Relaxed surfaces of SnHf3O8 (P1)

Miller indices refer to the conventional cell with roughly a = 5.1 Å, b = 5.2 Å, c = 5.3 Å, alpha = 90.0°, beta = 99.2°, gamma = 90.0°. A slab's termination, or an adsorbate's site, needn't be the most stable one. Unless it was free, the lattice is the bulk crystal's, which may come from another functional.

A (-111) slab (12 Hf, 32 O and 4 Sn atoms), relaxed in r2SCAN+rVV10 with the first 21 atoms held:
48
Lattice="6.9465 0 0 -3.4063 6.4716 0 0 0 26.6602" pbc="T T F"
O -2.081 6.358 10.976
Hf 3.387 0.842 11.455
Hf -1.839 4.334 11.664
O -0.419 2.803 11.754
O 0.065 5.315 11.817
Sn 1.404 3.808 11.888
Hf -0.249 0.816 12.03
O 3.034 4.949 12.381
O 1.883 1.886 12.525
O 4.794 1.083 12.986
O -1.76 4.453 13.674
O 0.214 0.429 13.993
O 1.198 3.922 14.063
Hf 3.26 4.877 14.542
O 2.859 0.366 14.841
Hf 1.44 1.898 14.751
O 3.344 2.879 14.905
Sn 4.683 1.372 14.975
Hf -0.377 4.851 15.117
O -0.634 2.513 15.468
O 1.756 5.921 15.613
O 1.974 3.038 7.499
O 0.221 5.431 7.914
O 5.092 2.205 7.954
Hf 0.248 3.254 8.393
O 3.367 5.24 8.378
Hf 5.242 0.265 8.576
O 0.318 1.17 8.581
Hf 3.459 3.191 8.839
Sn -1.709 6.151 8.811
O 3.153 1.013 9.359
O -1.448 4.246 9.508
O 1.536 3.581 9.913
O 5.344 0.381 10.548
O 3.856 2.875 10.941
O -2.29 5.161 16.089
O 1.552 2.022 16.754
O 0.119 4.428 17.064
O 4.526 1.48 17.168
Hf 1.322 5.94 17.698
Hf -0.371 2.448 17.764
O 2.705 4.432 18.047
Sn -2.299 5.389 18.075
O 6.607 0.377 18.204
Hf 2.78 2.385 18.236
O 2.806 0.067 18.537
O 5.035 3.51 18.704
O 1.071 2.535 19.168

A (001) slab (6 Hf, 16 O and 2 Sn atoms), relaxed in r2SCAN+rVV10 with the first 9 atoms held:
24
Lattice="5.0822 0 0 -0.1415 5.1184 0 0 0 25.1291" pbc="T T F"
Sn 0.025 4.621 10.826
Hf 2.692 2.274 11.365
O 1.607 0.534 11.782
O 3.942 3.791 12.294
O 1.431 3.217 12.835
O 3.605 1.386 13.104
Hf 2.306 4.906 13.611
Hf 4.918 2.629 13.994
O 1.033 0.97 14.421
O 1.103 3.073 7.467
O 3.637 0.698 7.654
Hf 2.292 4.354 8.374
Hf 4.927 1.915 8.564
O 1.116 0.469 9.116
O 3.759 3.442 9.474
O 1.244 3.149 10.119
O 4.057 1.074 10.389
O 3.69 4.037 14.851
O 1.212 3.781 15.477
O 4.059 1.679 15.754
Sn 0.262 0.233 16.326
Hf 2.768 2.936 16.549
O 1.582 1.442 17.213
O 3.992 4.217 17.459

A (111) slab (12 Hf, 32 O and 4 Sn atoms), relaxed in r2SCAN+rVV10 with the first 20 atoms held:
48
Lattice="7.114 0 0 -3.0224 6.729 0 0 0 25.8342" pbc="T T F"
O 3.501 5.847 10.835
O -0.276 5.134 11.322
Sn 3.287 2.523 11.421
Hf 1.547 6.08 11.363
Hf -1.806 6.504 11.442
Hf -0.078 3.016 11.664
O 1.881 3.847 12.108
O 5.03 3.087 12.257
O 2.954 0.777 12.502
O 0.019 1.182 12.536
O -2.169 5.614 13.298
O 1.972 6.206 13.426
O -0.083 3.619 13.734
O 3.254 2.906 14.221
Sn 6.817 0.295 14.32
Hf 5.076 3.852 14.262
Hf 1.723 4.275 14.341
Hf 3.451 0.788 14.564
O 5.411 1.619 15.007
O 1.446 0.858 15.157
O 0.788 3.316 7.493
O 4.931 4.037 7.719
O 2.987 1.341 7.808
O 6.386 0.638 8.13
Hf 1.112 1.631 8.472
Hf 4.704 2.016 8.53
Sn -0.307 4.605 8.561
Hf 3.542 5.28 8.843
O 1.476 5.37 9.213
O -1.605 6.098 9.193
O 3.495 3.396 9.623
O -0.676 2.935 9.655
O 4.425 1.105 10.342
O 1.447 1.718 10.482
O 3.503 5.26 15.345
O 0.534 5.689 15.413
O 1.452 3.393 16.128
O -1.567 3.957 16.222
O 3.457 1.4 16.658
Hf 1.436 1.569 17.126
O 6.724 0.649 17.174
Hf 5.281 2.21 17.255
Sn 0.298 4.83 17.299
Hf 3.917 5.223 17.418
O -1.263 6.116 17.799
O 2.028 5.448 18.019
O 0.041 2.939 18.11
O 4.206 3.468 18.339
